Relaxed surfaces of PdB (Cmcm)

Miller indices refer to the conventional cell with roughly a = 3.1 Å, b = 8.3 Å, c = 3.1 Å. A slab's termination, or an adsorbate's site, needn't be the most stable one. Unless it was free, the lattice is the bulk crystal's, which may come from another functional.

A (130) slab (14 B and 14 Pd atoms), relaxed in r2SCAN:
28
Lattice="3.1299 0 0 0 6.4692 0 0 0 27.2357" pbc="T T F"
Pd 0.782 2.288 7.289
B 2.347 4.093 7.363
B 0.782 4.505 7.357
Pd 2.347 6.363 7.716
B 0.782 1 8.927
Pd 2.347 2.761 9.541
Pd 0.782 5.078 9.592
B 2.347 0.372 9.829
Pd 0.782 1.204 11.234
B 0.782 3.578 11.342
B 2.347 3.154 11.798
Pd 2.347 5.476 11.841
B 0.782 6.388 13.186
Pd 2.347 1.72 13.528
Pd 0.782 4.034 13.708
B 2.347 5.835 14.05
Pd 0.782 0.278 15.395
B 0.782 2.6 15.438
B 2.347 2.176 15.894
Pd 2.347 4.549 16.002
B 0.782 5.382 17.407
Pd 2.347 0.676 17.644
Pd 0.782 2.992 17.695
B 2.347 4.754 18.309
Pd 0.782 5.86 19.52
B 2.347 1.248 19.879
B 0.782 1.66 19.873
Pd 2.347 3.465 19.947
